Relaxed crystal structures

Sr2CdO2I2 (P21/c), relaxed in r2SCAN+rVV10:
{"group": "P2_1/c", "cell": {"a": 6.514, "b": 7.355, "c": 8.049, "beta": 114.64}, "sites": [["Sr", "4e", 0.3871, 0.1378, 0.7912], ["Cd", "2a", 0, 0, 0], ["O", "4e", 0.324, 0.1043, 0.071], ["I", "4e", 0.1917, 0.6274, 0.904]]}

SrCdI4 (Cmcm), relaxed in r2SCAN+rVV10:
{"group": "Cmcm", "cell": {"a": 8.755, "b": 12.391, "c": 9.639}, "sites": [["Sr", "4a", 0, 0, 0], ["Cd", "4c", 0, 0.3496, 0.25], ["I", "8f", 0, 0.2615, -0.0106], ["I", "8g", 0.2456, 0.5072, 0.25]]}

SrCdI4 (Cmcm), relaxed in r2SCAN:
{"group": "Cmcm", "cell": {"a": 8.852, "b": 12.581, "c": 9.86}, "sites": [["Sr", "4a", 0, 0, 0], ["Cd", "4c", 0, 0.3507, 0.25], ["I", "8f", 0, 0.2595, -0.0031], ["I", "8g", 0.2487, 0.5026, 0.25]]}

Cs2SrCdI6 (I4/m), relaxed in r2SCAN+rVV10:
{"group": "I4/m", "cell": {"a": 8.441, "c": 12.628}, "sites": [["Cs", "4d", 0, 0.5, 0.25], ["Sr", "2a", 0, 0, 0], ["Cd", "2b", 0, 0, 0.5], ["I", "4e", 0, 0, 0.2573], ["I", "8h", 0.1994, 0.3236, 0]]}

Rb2SrCdI6 (I4/m), relaxed in r2SCAN+rVV10:
{"group": "I4/m", "cell": {"a": 8.352, "c": 12.525}, "sites": [["Rb", "4d", 0, 0.5, 0.25], ["Sr", "2a", 0, 0, 0], ["Cd", "2b", 0, 0, 0.5], ["I", "4e", 0, 0, 0.2577], ["I", "8h", 0.188, 0.3353, 0]]}

Fr2SrCdAt6 (I4/m), relaxed in r2SCAN+rVV10:
{"group": "I4/m", "cell": {"a": 8.695, "c": 13.01}, "sites": [["Fr", "4d", 0, 0.5, 0.25], ["Sr", "2a", 0, 0, 0], ["Cd", "2b", 0, 0, 0.5], ["At", "4e", 0, 0, 0.2571], ["At", "8h", 0.2025, 0.3202, 0]]}

Cs2SrCdI6 (R3), relaxed in r2SCAN+rVV10:
{"group": "R3", "cell": {"a": 8.434, "c": 24.016}, "sites": [["Cs", "3a", 0, 0, 0.345], ["Cs", "3a", 0, 0, 0.613], ["Sr", "3a", 0, 0, 0.1466], ["Cd", "3a", 0, 0, 0.8186], ["I", "9b", 0.35, 0.0933, 0.2285], ["I", "9b", 0.3601, 0.2808, 0.0741]]}

Cs4SrCdTe4 (I222), relaxed in r2SCAN+rVV10:
{"group": "I222", "cell": {"a": 8.156, "b": 15.426, "c": 7.613}, "sites": [["Cs", "8k", 0.166, 0.3547, 0.2499], ["Sr", "2a", 0, 0, 0], ["Cd", "2c", 0, 0, 0.5], ["Te", "8k", 0.2012, 0.1082, 0.2757]]}

Fr4SrCdTe4 (I222), relaxed in r2SCAN+rVV10:
{"group": "I222", "cell": {"a": 8.247, "b": 15.68, "c": 7.655}, "sites": [["Fr", "8k", 0.1647, 0.3539, 0.2523], ["Sr", "2a", 0, 0, 0], ["Cd", "2c", 0, 0, 0.5], ["Te", "8k", 0.1977, 0.1067, 0.2758]]}

Fr4SrCdPo4 (I222), relaxed in r2SCAN+rVV10:
{"group": "I222", "cell": {"a": 8.39, "b": 15.991, "c": 7.798}, "sites": [["Fr", "8k", 0.1677, 0.3551, 0.2525], ["Sr", "2a", 0, 0, 0], ["Cd", "2c", 0, 0, 0.5], ["Po", "8k", 0.1995, 0.1086, 0.275]]}

Fr2SrCdAt6 (P21/c), relaxed in r2SCAN+rVV10:
{"group": "P2_1/n", "cell": {"a": 8.677, "b": 8.9, "c": 12.685, "beta": 90.09}, "sites": [["Fr", "4e", 0.5214, -0.0639, 0.2483], ["Sr", "2a", 0, 0, 0], ["Cd", "2d", 0, 0, 0.5], ["At", "4e", 0.0586, -0.0105, 0.2593], ["At", "4e", 0.6881, 0.2103, 0.0274], ["At", "4e", 0.2085, 0.3114, -0.0297]]}

Fr2SrCdAt6 (P21/c), relaxed in r2SCAN+rVV10:
{"group": "P2_1/c", "cell": {"a": 9.681, "b": 18.079, "c": 10.782, "beta": 90.04}, "sites": [["Fr", "4e", 0.1296, 0.6686, 0.422], ["Fr", "4e", 0.6199, 0.6737, 0.4235], ["Sr", "4e", 0.125, 0.4362, 0.1559], ["Cd", "4e", 0.6213, 0.4459, 0.1622], ["At", "4e", 0.137, 0.0043, 0.1702], ["At", "4e", 0.6151, -0.001, 0.1657], ["At", "4e", 0.1233, 0.2769, 0.3017], ["At", "4e", 0.6261, 0.298, 0.2819], ["At", "4e", 0.1473, 0.6082, 0.0299], ["At", "4e", 0.6054, 0.6023, 0.0375]]}

Fr2SrCdAt6 (P-3m1), relaxed in r2SCAN+rVV10:
{"group": "P-3m1", "cell": {"a": 8.619, "c": 7.518}, "sites": [["Fr", "2d", "1/3", "2/3", 0.7477], ["Sr", "1a", 0, 0, 0], ["Cd", "1b", 0, 0, 0.5], ["At", "6i", 0.1736, 0.8264, 0.2711]]}

Cs2SrCdI6 (P-3m1), relaxed in r2SCAN+rVV10:
{"group": "P-3m1", "cell": {"a": 8.372, "c": 7.444}, "sites": [["Cs", "2d", "1/3", "2/3", 0.7229], ["Sr", "1a", 0, 0, 0], ["Cd", "1b", 0, 0, 0.5], ["I", "6i", 0.1717, 0.8283, 0.2716]]}

Cs2SrCdI6 (P21/c), relaxed in r2SCAN+rVV10:
{"group": "P2_1/c", "cell": {"a": 9.46, "b": 17.477, "c": 10.404, "beta": 90.04}, "sites": [["Cs", "4e", 0.1303, 0.67, 0.4215], ["Cs", "4e", 0.6202, 0.6737, 0.4226], ["Sr", "4e", 0.1254, 0.4358, 0.1581], ["Cd", "4e", 0.6215, 0.4463, 0.1654], ["I", "4e", 0.1364, 0.0054, 0.1695], ["I", "4e", 0.6153, 0.0005, 0.1652], ["I", "4e", 0.1235, 0.2759, 0.3038], ["I", "4e", 0.6251, 0.2977, 0.2838], ["I", "4e", 0.1472, 0.6075, 0.0276], ["I", "4e", 0.6055, 0.6021, 0.0355]]}

Cs2SrCdI6 (P21/c), relaxed in r2SCAN+rVV10:
{"group": "P2_1/n", "cell": {"a": 8.366, "b": 8.71, "c": 12.27, "beta": 90.23}, "sites": [["Cs", "4e", 0.5242, -0.0691, 0.248], ["Sr", "2a", 0, 0, 0], ["Cd", "2d", 0, 0, 0.5], ["I", "4e", 0.0662, -0.0023, 0.2599], ["I", "4e", 0.6853, 0.2092, 0.0321], ["I", "4e", 0.2051, 0.3132, -0.0329]]}
